Relaxed structures from a DFT study of interstitial F at the Σ3 (112)[1-10] symmetric tilt grain boundary in CsCl-type NiAl

They can include metastable forms and reference structures, such as a clean host or a free molecule. Learned potentials proposed many of the starting structures, and made any amorphous part.

A bicrystal and its third vector (Al88FNi88), relaxed in r2SCAN:
177
Lattice="8.0999 4.9602 0 -8.0999 4.9602 0 0 0 26.0607" pbc="T T T"
Al -1.012 0.861 -0.001
Ni -5.063 3.342 0
Ni -1.009 3.347 -0.001
Ni 3.037 3.342 0
Al -5.063 5.817 0
Al -1.014 5.822 -0.001
Al 3.037 5.816 0
Ni -1.017 8.308 -0.001
Al -3.035 2.504 1.304
Al 1.012 2.503 1.306
Ni 1.012 4.95 1.261
Ni -7.089 4.95 1.262
Ni -3.036 4.95 1.263
Ni 5.061 4.95 1.261
Al -3.038 7.464 1.306
Al 1.009 7.464 1.304
Ni 3.037 6.625 2.345
Ni -1.013 1.671 2.357
Al -5.063 4.157 2.378
Al -1.011 4.162 2.387
Al 3.037 4.156 2.385
Ni -5.063 6.625 2.355
Ni -1.013 6.631 2.357
Al -1.015 9.122 2.387
Al 1.01 0.851 3.563
Ni -3.037 3.348 3.578
Ni 1.013 3.347 3.586
Ni 5.061 3.347 3.586
Al -3.036 5.811 3.564
Al 1.013 5.809 3.561
Al 5.061 5.809 3.56
Ni 1.01 8.308 3.578
Al -1.014 2.513 4.731
Al 3.037 2.501 4.729
Ni -5.063 4.984 4.722
Ni -1.01 5 4.744
Ni 3.037 4.983 4.737
Ni 7.083 5.001 4.742
Al -1.012 7.472 4.732
Al 3.037 7.459 4.71
Ni 1.007 1.688 5.89
Al -3.035 4.161 5.909
Al 1.012 4.159 5.921
Al 5.062 4.158 5.921
Ni -3.032 6.648 5.892
Ni 1.017 6.649 5.879
Ni 5.057 6.65 5.878
Al 1.009 9.12 5.907
Al -5.063 5.78 7.049
Al -1.019 0.844 7.076
Ni -5.063 3.28 7.055
Ni -1.018 3.319 7.106
Ni 3.037 3.284 7.102
Al -1.008 5.804 7.078
Al 3.037 5.78 7.068
Ni -1.008 8.279 7.106
Al -3.042 2.479 8.246
Ni -7.096 4.962 8.237
Ni -3.03 4.962 8.243
Al 1.016 7.439 8.248
Al 1.003 2.486 8.269
Ni 1.004 4.958 8.261
Ni 5.07 4.957 8.26
Al -3.031 7.446 8.272
Al -5.064 4.101 9.35
Ni -1.036 1.664 9.419
Al 3.038 4.149 9.393
Al -1.023 4.155 9.433
Ni -5.071 6.557 9.368
Ni -0.993 6.623 9.423
Ni 3.037 6.581 9.408
Al -0.996 9.117 9.43
Al 1 0.83 10.617
Ni -3.058 3.312 10.61
Al -3.027 5.792 10.623
Al 1.019 5.781 10.616
Al 5.054 5.781 10.617
Ni 1.038 8.274 10.616
Ni 0.971 3.323 10.675
Ni 5.133 3.331 10.671
Al 3.072 2.587 11.491
Ni -5.054 4.796 11.576
Al -1.099 2.521 11.698
Al 3.038 7.392 11.707
Al -0.93 7.475 11.703
Ni -1.006 5.011 11.754
Ni 3.032 4.966 11.752
Ni 7.08 5.009 11.754
Ni 0.606 1.622 13.03
Al -3.085 4.139 13.03
Al 0.977 4.133 13.03
Al 5.088 4.126 13.03
Ni -2.682 6.589 13.03
Ni 1.03 6.589 13.03
Ni 5.038 6.586 13.03
F -5.195 6.72 13.03
Al 1.057 9.091 13.03
Ni -1.006 5.011 14.306
Ni 3.032 4.966 14.307
Ni 7.08 5.009 14.306
Al -1.099 2.521 14.362
Al 3.038 7.392 14.352
Al -0.93 7.475 14.357
Ni -5.054 4.796 14.483
Al 3.072 2.587 14.568
Al 1 0.83 15.442
Ni -3.059 3.312 15.45
Ni 0.971 3.323 15.385
Ni 5.133 3.331 15.389
Al -3.027 5.792 15.436
Al 1.019 5.781 15.444
Al 5.054 5.781 15.443
Ni 1.038 8.274 15.443
Ni -1.036 1.664 16.64
Al -1.023 4.155 16.627
Ni -0.993 6.623 16.637
Al -0.996 9.117 16.629
Al -5.064 4.101 16.71
Al 3.038 4.149 16.666
Ni -5.071 6.557 16.691
Ni 3.037 6.581 16.652
Al -3.042 2.479 17.814
Al 1.003 2.486 17.791
Ni -7.096 4.962 17.822
Ni -3.03 4.962 17.817
Ni 1.004 4.958 17.799
Ni 5.07 4.957 17.8
Al -3.031 7.446 17.788
Al 1.016 7.439 17.812
Al -1.019 0.844 18.984
Ni -5.063 3.28 19.004
Ni -1.018 3.319 18.954
Ni 3.037 3.284 18.958
Al -5.063 5.78 19.01
Al -1.008 5.804 18.981
Al 3.037 5.779 18.992
Ni -1.008 8.279 18.954
Al 1.012 4.159 20.139
Al 5.062 4.158 20.139
Ni 1.007 1.688 20.17
Al -3.035 4.161 20.151
Ni -3.032 6.648 20.168
Ni 1.017 6.649 20.181
Ni 5.057 6.65 20.182
Al 1.009 9.12 20.153
Al -1.014 2.512 21.328
Al 3.037 2.501 21.33
Ni -5.063 4.984 21.338
Ni -1.01 5 21.316
Ni 3.037 4.983 21.323
Ni 7.083 5.001 21.317
Al -1.012 7.472 21.328
Al 3.037 7.459 21.35
Al 1.01 0.851 22.497
Ni -3.037 3.348 22.481
Ni 1.013 3.347 22.473
Ni 5.061 3.347 22.473
Al -3.036 5.811 22.496
Al 1.013 5.809 22.499
Al 5.061 5.809 22.5
Ni 1.01 8.308 22.482
Ni -1.013 1.671 23.703
Al -5.063 4.157 23.682
Al -1.011 4.162 23.673
Al 3.037 4.156 23.675
Ni -5.063 6.625 23.704
Ni -1.013 6.631 23.703
Ni 3.037 6.625 23.715
Al -1.015 9.122 23.673
Al -3.035 2.504 24.756
Al 1.012 2.503 24.753
Ni 1.012 4.95 24.799
Ni -7.089 4.95 24.798
Ni -3.036 4.95 24.797
Ni 5.061 4.95 24.799
Al -3.038 7.464 24.753
Al 1.009 7.464 24.756

A bicrystal and its third vector (Al44FNi44), relaxed in r2SCAN:
89
Lattice="4.05 4.9602 0 -4.05 4.9602 -0.0001 0.0002 -0.0002 26.1463" pbc="T T T"
Ni -1.001 3.316 0.001
Al -1 5.791 0.001
Al 3.048 5.791 0.001
Ni -1.001 8.276 0.001
Al 1.023 2.479 1.308
Ni -3.026 4.926 1.261
Ni 1.024 4.925 1.263
Al 1.024 7.439 1.308
Ni -1.002 1.644 2.354
Al -1.001 4.134 2.386
Al 3.049 4.134 2.387
Ni -1.001 6.604 2.353
Ni 1.024 3.323 3.584
Al -3.026 5.786 3.562
Al 1.024 5.786 3.565
Ni 1.023 8.283 3.584
Al -1.003 2.484 4.726
Ni -1.002 4.97 4.734
Ni 3.049 4.97 4.735
Al -0.999 7.444 4.729
Ni 1.023 1.668 5.883
Al -3.028 4.138 5.914
Al 1.024 4.137 5.911
Ni 1.026 6.62 5.901
Ni -1.008 3.285 7.087
Al -1.005 5.777 7.061
Al 3.052 5.778 7.07
Ni -0.995 8.25 7.095
Al 1.022 2.477 8.239
Ni -3.029 4.953 8.247
Ni 1.022 4.96 8.237
Al 1.021 7.438 8.264
Ni -0.995 1.647 9.406
Al -0.997 4.132 9.406
Al 3.056 4.138 9.417
Ni -1.024 6.58 9.393
Ni 1.027 3.344 10.557
Al -3.034 5.789 10.623
Al 1.045 5.772 10.601
Ni 1.074 8.302 10.637
Al -0.861 7.393 11.591
Al -1.011 2.475 11.709
Ni -0.985 4.947 11.719
Ni 3.018 4.954 11.732
Ni 0.554 1.308 13.074
F 2.129 2.614 13.075
Al -2.965 4.024 13.075
Al 0.906 4.192 13.075
Ni 1.048 6.558 13.074
Al -1.011 2.475 14.44
Ni -0.984 4.946 14.431
Ni 3.018 4.954 14.417
Al -0.86 7.393 14.559
Al -3.034 5.788 15.526
Al 1.045 5.772 15.548
Ni 1.074 8.302 15.512
Ni 1.028 3.344 15.593
Ni -0.994 1.646 16.743
Al -0.997 4.132 16.743
Al 3.056 4.138 16.732
Ni -1.024 6.579 16.756
Al 1.022 2.476 17.91
Ni -3.028 4.952 17.902
Ni 1.022 4.959 17.912
Al 1.021 7.437 17.885
Ni -1.008 3.285 19.062
Al -1.005 5.776 19.087
Al 3.052 5.777 19.079
Ni -0.995 8.25 19.054
Al -3.027 4.138 20.235
Al 1.024 4.137 20.238
Ni 1.026 6.619 20.248
Ni 1.024 1.668 20.266
Al -1.002 2.483 21.423
Ni -1.002 4.97 21.415
Ni 3.049 4.969 21.414
Al -0.999 7.444 21.42
Ni 1.024 3.322 22.565
Al -3.026 5.786 22.587
Al 1.024 5.786 22.584
Ni 1.024 8.283 22.565
Ni -1.002 1.644 23.795
Al -1.001 4.134 23.763
Al 3.049 4.134 23.762
Ni -1.001 6.604 23.796
Al 1.023 2.479 24.841
Al 1.025 7.439 24.841
Ni -3.026 4.926 24.888
Ni 1.025 4.925 24.886
